Relaxed crystal structures

Sr4ZrRu3O12 (P21/c), relaxed in r2SCAN:
{"group": "P2_1/n", "cell": {"a": 7.954, "b": 7.952, "c": 7.949, "beta": 90.16}, "sites": [["Sr", "4e", 0.7623, 0.2548, 0.7578], ["Sr", "4e", 0.7609, 0.2508, 0.2628], ["Zr", "2a", 0, 0, 0], ["Ru", "2d", 0, 0, 0.5], ["Ru", "2c", 0.5, 0, 0.5], ["Ru", "2b", 0.5, 0, 0], ["O", "4e", 0.9728, 0.2558, 0.0232], ["O", "4e", 0.0244, 0.2499, 0.4674], ["O", "4e", 0.0269, 0.0265, 0.7443], ["O", "4e", 0.5301, 0.0304, 0.25], ["O", "4e", 0.7443, 0.9753, 0.9741], ["O", "4e", 0.25, 0.9705, 0.4699]]}

Sr4TiRu3O12 (P21/c), relaxed in r2SCAN:
{"group": "P2_1/n", "cell": {"a": 7.846, "b": 7.839, "c": 7.84, "beta": 90.34}, "sites": [["Sr", "4e", 0.7585, 0.2528, 0.7549], ["Sr", "4e", 0.7568, 0.2517, 0.2567], ["Ti", "2a", 0, 0, 0], ["Ru", "2d", 0, 0, 0.5], ["Ru", "2c", 0.5, 0, 0.5], ["Ru", "2b", 0.5, 0, 0], ["O", "4e", 0.9793, 0.2478, 0.0197], ["O", "4e", 0.0231, 0.25, 0.4726], ["O", "4e", 0.0186, 0.0212, 0.752], ["O", "4e", 0.5236, 0.0271, 0.2501], ["O", "4e", 0.7519, 0.9803, 0.9814], ["O", "4e", 0.25, 0.9743, 0.4769]]}

Sr4SnRu3O12 (P21/c), relaxed in r2SCAN:
{"group": "P2_1/n", "cell": {"a": 7.92, "b": 7.922, "c": 7.92, "beta": 90.23}, "sites": [["Sr", "4e", 0.7628, 0.2518, 0.7595], ["Sr", "4e", 0.7606, 0.2494, 0.2646], ["Sn", "2a", 0, 0, 0], ["Ru", "2d", 0, 0, 0.5], ["Ru", "2c", 0.5, 0, 0.5], ["Ru", "2b", 0.5, 0, 0], ["O", "4e", 0.9675, 0.2526, 0.0262], ["O", "4e", 0.0254, 0.25, 0.4682], ["O", "4e", 0.0303, 0.0309, 0.7473], ["O", "4e", 0.5296, 0.0295, 0.2501], ["O", "4e", 0.7473, 0.9702, 0.9697], ["O", "4e", 0.25, 0.97, 0.4705]]}

Sr4HfRu3O12 (P21/c), relaxed in r2SCAN:
{"group": "P2_1/n", "cell": {"a": 7.94, "b": 7.939, "c": 7.939, "beta": 90.19}, "sites": [["Sr", "4e", 0.7618, 0.2545, 0.7574], ["Sr", "4e", 0.7604, 0.251, 0.262], ["Hf", "2a", 0, 0, 0], ["Ru", "2d", 0, 0, 0.5], ["Ru", "2c", 0.5, 0, 0.5], ["Ru", "2b", 0.5, 0, 0], ["O", "4e", 0.9733, 0.2547, 0.0229], ["O", "4e", 0.0243, 0.2499, 0.468], ["O", "4e", 0.026, 0.0261, 0.7456], ["O", "4e", 0.5294, 0.0301, 0.2501], ["O", "4e", 0.7452, 0.9756, 0.9747], ["O", "4e", 0.25, 0.9709, 0.4707]]}

Sr4ThRu3O12 (P21/c), relaxed in r2SCAN:
{"group": "P2_1/n", "cell": {"a": 8.144, "b": 8.122, "c": 8.13, "beta": 89.32}, "sites": [["Sr", "4e", 0.7712, 0.2598, 0.7646], ["Sr", "4e", 0.7688, 0.2472, 0.2778], ["Th", "2a", 0, 0, 0], ["Ru", "2d", 0, 0, 0.5], ["Ru", "2c", 0.5, 0, 0.5], ["Ru", "2b", 0.5, 0, 0], ["O", "4e", 0.9559, 0.2679, 0.029], ["O", "4e", 0.027, 0.2497, 0.4556], ["O", "4e", 0.042, 0.0377, 0.7315], ["O", "4e", 0.5385, 0.0378, 0.2496], ["O", "4e", 0.7329, 0.9648, 0.9625], ["O", "4e", 0.2504, 0.9606, 0.4593]]}

Sr4ZrRu3O12 (P21/c), relaxed in r2SCAN:
{"group": "P2_1/c", "cell": {"a": 11.263, "b": 5.607, "c": 9.749, "beta": 125.36}, "sites": [["Sr", "4e", 0.1298, 0.5147, 0.2546], ["Sr", "4e", 0.6195, 0.5253, 0.2479], ["Zr", "2a", 0, 0, 0], ["Ru", "2b", 0.5, 0, 0], ["Ru", "4e", 0.2563, 0.5011, 0.0033], ["O", "4e", 0.1547, 0.995, 0.2574], ["O", "4e", 0.6497, 0.9952, 0.249], ["O", "4e", 0.8696, 0.7677, 0.023], ["O", "4e", 0.3757, 0.7822, 0.0295], ["O", "4e", 0.105, 0.719, 0.9751], ["O", "4e", 0.5944, 0.7203, 0.9723]]}

Sr4ZrRu3O12 (P21/c), relaxed in r2SCAN:
{"group": "P2_1/c", "cell": {"a": 15.972, "b": 5.615, "c": 5.595, "beta": 90.07}, "sites": [["Sr", "4e", 0.1341, 0.9996, 0.5174], ["Sr", "4e", 0.377, 0.0027, 0.4775], ["Zr", "2a", 0, 0, 0], ["Ru", "2b", 0.5, 0, 0], ["Ru", "4e", 0.255, 0.0004, -0.0028], ["O", "4e", 0.1311, 0.0446, 0.9919], ["O", "4e", 0.3787, 0.9445, 0.0039], ["O", "4e", 0.0113, 0.6865, 0.8139], ["O", "4e", 0.2415, 0.7264, 0.7709], ["O", "4e", 0.2682, 0.2732, 0.2242], ["O", "4e", 0.4851, 0.2777, 0.2222]]}
